Relaxed crystal structures

Tl2CdTe4 (I-4), relaxed in r2SCAN+rVV10:
{"group": "I-4", "cell": {"a": 6.288, "c": 12.727}, "sites": [["Cd", "2a", 0, 0, 0], ["Tl", "2b", 0, 0, 0.5], ["Tl", "2c", 0, 0.5, 0.25], ["Te", "8g", 0.2805, 0.2148, 0.1381]]}

PbCd2Te4 (I-42m), relaxed in r2SCAN+rVV10:
{"group": "I-42m", "cell": {"a": 6.191, "c": 12.899}, "sites": [["Pb", "2a", 0, 0, 0], ["Cd", "4d", 0, 0.5, 0.25], ["Te", "8i", 0.2876, 0.2876, 0.1149]]}

PbCd14Te16 (P-42m), relaxed in r2SCAN+rVV10:
{"group": "P-42m", "cell": {"a": 6.491, "c": 25.756}, "sites": [["Pb", "1a", 0, 0, 0], ["Cd", "4m", 0, 0.5, 0.1181], ["Cd", "2g", 0, 0, 0.2453], ["Cd", "2h", 0.5, 0.5, 0.2457], ["Cd", "4m", 0, 0.5, 0.3728], ["Cd", "1c", 0, 0, 0.5], ["Cd", "1b", 0.5, 0.5, 0.5], ["Te", "4n", 0.2737, 0.2737, 0.0543], ["Te", "4n", 0.2505, 0.2505, 0.818], ["Te", "4n", 0.2498, 0.2498, 0.3091], ["Te", "4n", 0.25, 0.25, 0.5636]]}

Cd14GeTe16 (P-42m), relaxed in r2SCAN+rVV10:
{"group": "P-42m", "cell": {"a": 6.513, "c": 25.22}, "sites": [["Ge", "1a", 0, 0, 0], ["Cd", "4m", 0, 0.5, 0.1122], ["Cd", "2g", 0, 0, 0.2396], ["Cd", "2h", 0.5, 0.5, 0.2431], ["Cd", "4m", 0, 0.5, 0.3707], ["Cd", "1c", 0, 0, 0.5], ["Cd", "1b", 0.5, 0.5, 0.5], ["Te", "4n", 0.2513, 0.2513, 0.047], ["Te", "4n", 0.2536, 0.2536, 0.8232], ["Te", "4n", 0.2477, 0.2477, 0.306], ["Te", "4n", 0.2502, 0.2502, 0.5647]]}

Tl2Cd13Te16 (P-4m2), relaxed in r2SCAN+rVV10:
{"group": "P-4m2", "cell": {"a": 9.163, "c": 12.911}, "sites": [["Tl", "2g", 0, 0.5, 0.9822], ["Cd", "1b", 0.5, 0.5, 0], ["Cd", "8l", 0.2501, 0.2373, 0.2455], ["Cd", "1d", 0, 0, 0.5], ["Cd", "1c", 0.5, 0.5, 0.5], ["Cd", "2g", 0, 0.5, 0.4996], ["Te", "4j", 0.22, 0, 0.1106], ["Te", "4k", 0.2483, 0.5, 0.126], ["Te", "4j", 0.2496, 0, 0.6267], ["Te", "4k", 0.2497, 0.5, 0.6277]]}

Cd14GeTe16 (Pmm2), relaxed in r2SCAN+rVV10:
{"group": "Pmm2", "cell": {"a": 9.234, "b": 9.114, "c": 12.664}, "sites": [["Ge", "1c", 0.5, 0, 0.0053], ["Cd", "1b", 0, 0.5, 0.9696], ["Cd", "1d", 0.5, 0.5, 0.0078], ["Cd", "4i", 0.2575, 0.2463, 0.2409], ["Cd", "4i", 0.2265, 0.2429, 0.7588], ["Cd", "1a", 0, 0, 0.4954], ["Cd", "1b", 0, 0.5, 0.4977], ["Cd", "1c", 0.5, 0, 0.4995], ["Cd", "1d", 0.5, 0.5, 0.5077], ["Te", "2e", 0.2522, 0, 0.1021], ["Te", "2f", 0.2409, 0.5, 0.1167], ["Te", "2g", 0, 0.2153, 0.8984], ["Te", "2h", 0.5, 0.2331, 0.8782], ["Te", "2g", 0, 0.2485, 0.3642], ["Te", "2h", 0.5, 0.2528, 0.374], ["Te", "2e", 0.2487, 0, 0.6227], ["Te", "2f", 0.248, 0.5, 0.6337]]}

Cd14TiTe16 (P-42m), relaxed in r2SCAN+rVV10:
{"group": "P-42m", "cell": {"a": 6.489, "c": 25.479}, "sites": [["Ti", "1a", 0, 0, 0], ["Cd", "4m", 0, 0.5, 0.114], ["Cd", "2g", 0, 0, 0.2413], ["Cd", "2h", 0.5, 0.5, 0.2441], ["Cd", "4m", 0, 0.5, 0.3713], ["Cd", "1c", 0, 0, 0.5], ["Cd", "1b", 0.5, 0.5, 0.5], ["Te", "4n", 0.2518, 0.2518, 0.0488], ["Te", "4n", 0.2529, 0.2529, 0.8215], ["Te", "4n", 0.2481, 0.2481, 0.307], ["Te", "4n", 0.2501, 0.2501, 0.5643]]}

Cd14GeTe16 (P1), relaxed in r2SCAN+rVV10:
{"group": "P1", "cell": {"a": 6.448, "b": 7.893, "c": 23.129, "alpha": 83.02, "beta": 89.89, "gamma": 66.03}, "sites": [["Ge", "1a", 0.0021, -0.0068, 0.0055], ["Cd", "1a", 0.6062, 0.7609, 0.1213], ["Cd", "1a", 0.9161, 0.1556, 0.1776], ["Cd", "1a", 0.2612, 0.5177, 0.2388], ["Cd", "1a", 0.5575, 0.8903, 0.307], ["Cd", "1a", 0.8756, 0.2617, 0.3681], ["Cd", "1a", 0.1853, 0.6317, 0.4343], ["Cd", "1a", 0.5012, 0.0032, 0.4988], ["Cd", "1a", 0.8127, 0.374, 0.5619], ["Cd", "1a", 0.13, 0.7442, 0.6279], ["Cd", "1a", 0.4385, 0.1158, 0.6908], ["Cd", "1a", 0.7593, 0.4829, 0.7559], ["Cd", "1a", 0.0615, 0.8578, 0.8193], ["Cd", "1a", 0.3954, 0.2375, 0.8878], ["Cd", "1a", 0.711, 0.6032, 0.9528], ["Te", "1a", 0.2121, 0.0959, 0.0802], ["Te", "1a", 0.5056, 0.4487, 0.1391], ["Te", "1a", 0.8386, 0.8308, 0.2123], ["Te", "1a", 0.1527, 0.2055, 0.2725], ["Te", "1a", 0.4635, 0.5744, 0.3389], ["Te", "1a", 0.7783, 0.9478, 0.4033], ["Te", "1a", 0.0913, 0.3158, 0.4667], ["Te", "1a", 0.4039, 0.6885, 0.5316], ["Te", "1a", 0.7201, 0.0579, 0.5963], ["Te", "1a", 0.0309, 0.4299, 0.6594], ["Te", "1a", 0.3485, 0.799, 0.7257], ["Te", "1a", 0.6545, 0.1721, 0.7886], ["Te", "1a", 0.9745, 0.541, 0.8532], ["Te", "1a", 0.282, 0.9203, 0.9172], ["Te", "1a", 0.6133, 0.284, 0.986], ["Te", "1a", 0.9641, 0.6793, 0.0371]]}

Cd14GeTe16 (I-42m), relaxed in r2SCAN+rVV10:
{"group": "I-42m", "cell": {"a": 6.513, "c": 50.447}, "sites": [["Ge", "2a", 0, 0, 0], ["Cd", "8h", 0, 0.5, 0.0561], ["Cd", "4e", 0, 0, 0.1198], ["Cd", "4e", 0, 0, 0.3784], ["Cd", "8h", 0, 0.5, 0.1853], ["Cd", "4e", 0, 0, 0.2497], ["Te", "8i", 0.2513, 0.2513, 0.0235], ["Te", "8i", 0.2537, 0.2537, 0.9116], ["Te", "8i", 0.2475, 0.2475, 0.153], ["Te", "8i", 0.2509, 0.2509, 0.7823]]}

Cd14TiTe16 (P-42m), relaxed in r2SCAN+rVV10:
{"group": "P-42m", "cell": {"a": 6.43, "c": 26.08}, "sites": [["Cd", "2e", 0.5, 0, 0], ["Cd", "2g", 0, 0, 0.1279], ["Cd", "2g", 0, 0, 0.3834], ["Cd", "2h", 0.5, 0.5, 0.1266], ["Cd", "2h", 0.5, 0.5, 0.3791], ["Cd", "4m", 0, 0.5, 0.2545], ["Ti", "1b", 0.5, 0.5, 0.5], ["Te", "4n", 0.2462, 0.2462, 0.318], ["Te", "4n", 0.2492, 0.2492, 0.0636], ["Te", "4n", 0.2514, 0.2514, 0.8091], ["Te", "4n", 0.2575, 0.2575, 0.553]]}

Cd14TiTe16 (P-421m), relaxed in r2SCAN+rVV10:
{"group": "P-42_1m", "cell": {"a": 6.491, "c": 50.948}, "sites": [["Ti", "2c", 0, 0.5, 0.0573], ["Cd", "2a", 0, 0, 0], ["Cd", "4d", 0, 0, 0.1141], ["Cd", "2c", 0, 0.5, 0.1778], ["Cd", "2c", 0, 0.5, 0.8209], ["Cd", "4d", 0, 0, 0.2428], ["Cd", "2c", 0, 0.5, 0.307], ["Cd", "2c", 0, 0.5, 0.6928], ["Cd", "4d", 0, 0, 0.3714], ["Cd", "2c", 0, 0.5, 0.4357], ["Cd", "2c", 0, 0.5, 0.5643], ["Cd", "2b", 0, 0, 0.5], ["Te", "4e", 0.2502, 0.7502, 0.0326], ["Te", "4e", 0.2474, 0.7474, 0.9185], ["Te", "4e", 0.2528, 0.7528, 0.1463], ["Te", "4e", 0.2519, 0.7519, 0.7894], ["Te", "4e", 0.2504, 0.7504, 0.2749], ["Te", "4e", 0.2503, 0.7503, 0.6608], ["Te", "4e", 0.2501, 0.7501, 0.4035], ["Te", "4e", 0.25, 0.75, 0.5322]]}

Cd14TiTe16 (P-42m), relaxed in r2SCAN:
{"group": "P-42m", "cell": {"a": 6.536, "c": 25.674}, "sites": [["Ti", "1a", 0, 0, 0], ["Cd", "4m", 0, 0.5, 0.1152], ["Cd", "2g", 0, 0, 0.2421], ["Cd", "2h", 0.5, 0.5, 0.2448], ["Cd", "4m", 0, 0.5, 0.3717], ["Cd", "1c", 0, 0, 0.5], ["Cd", "1b", 0.5, 0.5, 0.5], ["Te", "4n", 0.2477, 0.2477, 0.0502], ["Te", "4n", 0.253, 0.253, 0.8206], ["Te", "4n", 0.2481, 0.2481, 0.3076], ["Te", "4n", 0.2501, 0.2501, 0.5641]]}
